Relaxed structures from a DFT study of Zr on Ti's site in TiO2 (P42/mnm)

They can include metastable forms, forms that only their symmetry keeps from distorting, and reference structures, such as a clean host or a free molecule. Many lattices were held, and may come from another functional. Learned potentials proposed many of the starting structures, and made any amorphous part.

A supercell with the defect (96 O, 47 Ti and 1 Zr atoms), relaxed in r2SCAN:
144
Lattice="0 9.1924 8.8595 9.1924 0 -8.8595 0 9.1924 -8.8595" pbc="T T T"
O 7.784 7.784 -14.757
O 8.298 5.5 -13.289
Ti 6.9 6.897 -13.279
O 5.5 8.298 -13.29
O 8.289 10.095 -13.251
O 7.792 7.791 -11.803
Ti 4.6 9.187 -11.814
Ti 9.191 9.19 -11.779
O 5.992 10.594 -11.808
O 7.791 12.393 -11.808
O 8.291 5.49 -10.331
Ti 6.892 6.889 -10.331
O 5.491 8.291 -10.331
O 3.701 10.097 -10.341
O 8.292 10.094 -10.326
Ti 6.894 11.506 -10.341
O 5.496 12.89 -10.34
O 8.288 14.685 -10.341
O 7.809 3.174 -8.86
Ti 4.596 4.597 -8.859
Ti 9.191 4.59 -8.859
O 5.992 5.992 -8.86
O 3.175 7.81 -8.859
O 7.791 7.791 -8.859
Ti 4.602 9.203 -8.858
O 5.991 10.595 -8.86
O 7.79 12.395 -8.859
Ti 4.599 13.79 -8.859
Ti 9.186 13.793 -8.857
Ti 6.878 2.289 -7.376
O 5.494 3.697 -7.385
O 3.698 5.494 -7.385
O 8.29 5.489 -7.389
Ti 2.299 6.885 -7.366
Ti 6.888 6.892 -7.385
O 5.49 8.291 -7.388
O 3.7 10.097 -7.378
O 8.291 10.094 -7.394
Ti 2.321 11.521 -7.366
Ti 6.885 11.496 -7.385
O 5.496 12.889 -7.379
O 8.288 14.685 -7.378
Ti 6.862 16.071 -7.366
O 8.265 0.926 -7.261
O 0.927 8.266 -7.262
O 5.976 1.411 -5.893
O 3.199 3.199 -5.911
O 7.78 3.214 -5.893
Ti 4.598 4.595 -5.908
Ti 9.173 4.585 -5.903
O 1.412 5.977 -5.892
O 5.993 5.993 -5.911
O 3.215 7.781 -5.892
O 7.792 7.792 -5.916
Ti 4.587 9.188 -5.906
O 1.408 10.6 -5.898
O 5.991 10.594 -5.912
O 3.204 12.397 -5.892
O 7.791 12.394 -5.912
Ti 4.596 13.788 -5.901
O 5.988 15.18 -5.893
Ti 0 9.19 -5.833
O 8.289 10.096 -4.469
Ti 6.89 2.306 -4.42
O 5.493 3.699 -4.43
O 3.7 5.493 -4.43
O 8.298 5.5 -4.43
Ti 2.31 6.89 -4.414
Ti 6.901 6.904 -4.436
O 0.904 8.289 -4.392
O 5.5 8.298 -4.43
O 3.692 10.087 -4.43
Ti 2.287 11.482 -4.42
Ti 6.886 11.501 -4.443
O 0.894 12.885 -4.43
O 5.493 12.892 -4.429
O 3.699 14.686 -4.43
Ti 2.304 16.082 -4.437
O 3.205 3.205 -2.967
Ti 0 4.592 -2.953
Ti 4.596 4.596 -2.959
O 5.988 5.988 -2.967
O 7.785 7.784 -2.962
Ti 4.605 9.201 -2.955
Ti 9.19 9.196 -3.026
O 5.977 10.604 -2.968
O 7.781 12.408 -2.968
Ti 0.018 13.803 -2.953
Ti 4.59 13.79 -2.951
O 1.412 15.171 -2.967
O 3.216 16.974 -2.968
O 1.402 5.991 -2.948
O 3.202 7.791 -2.947
O 1.4 10.592 -2.944
O 3.199 12.392 -2.949
O 5.993 15.185 -2.949
O 8.265 10.119 -1.6
O 0.927 17.459 -1.599
Ti 2.33 2.323 -1.487
O 0.905 3.699 -1.481
O 3.697 5.495 -1.481
Ti 2.306 6.885 -1.472
Ti 6.867 6.868 -1.491
O 0.901 8.29 -1.467
O 5.493 8.288 -1.481
O 3.702 10.094 -1.472
Ti 2.3 11.496 -1.471
Ti 6.889 11.502 -1.491
O 0.902 12.895 -1.471
O 5.494 12.891 -1.475
O 3.698 14.688 -1.475
Ti 2.311 16.094 -1.48
Zr 0 0.002 -0.001
O 1.457 1.456 0
O 3.217 3.216 0
O 1.402 5.989 0
O 5.976 5.977 0
O 7.737 7.736 0
O 3.202 7.789 0
Ti 0.001 9.193 0
Ti 4.585 9.182 -0.002
O 1.401 10.594 -0.001
O 6.018 10.575 -0.001
O 3.2 12.393 0
O 1.383 15.211 0
O 0.904 3.699 1.482
O 3.697 5.494 1.48
Ti 2.297 6.875 1.483
O 0.901 8.291 1.466
O 5.492 8.288 1.481
O 3.701 10.094 1.471
Ti 2.301 11.499 1.476
O 0.901 12.895 1.471
O 1.401 5.991 2.948
O 3.201 7.79 2.947
Ti 0.001 9.192 2.92
O 1.4 10.593 2.943
Ti 4.591 9.198 2.957
Ti 0.001 13.796 2.953
O 0.903 8.289 4.391
O 3.693 10.087 4.43
Ti 2.287 11.485 4.425
O 0.894 12.885 4.43
O 1.408 10.6 5.897
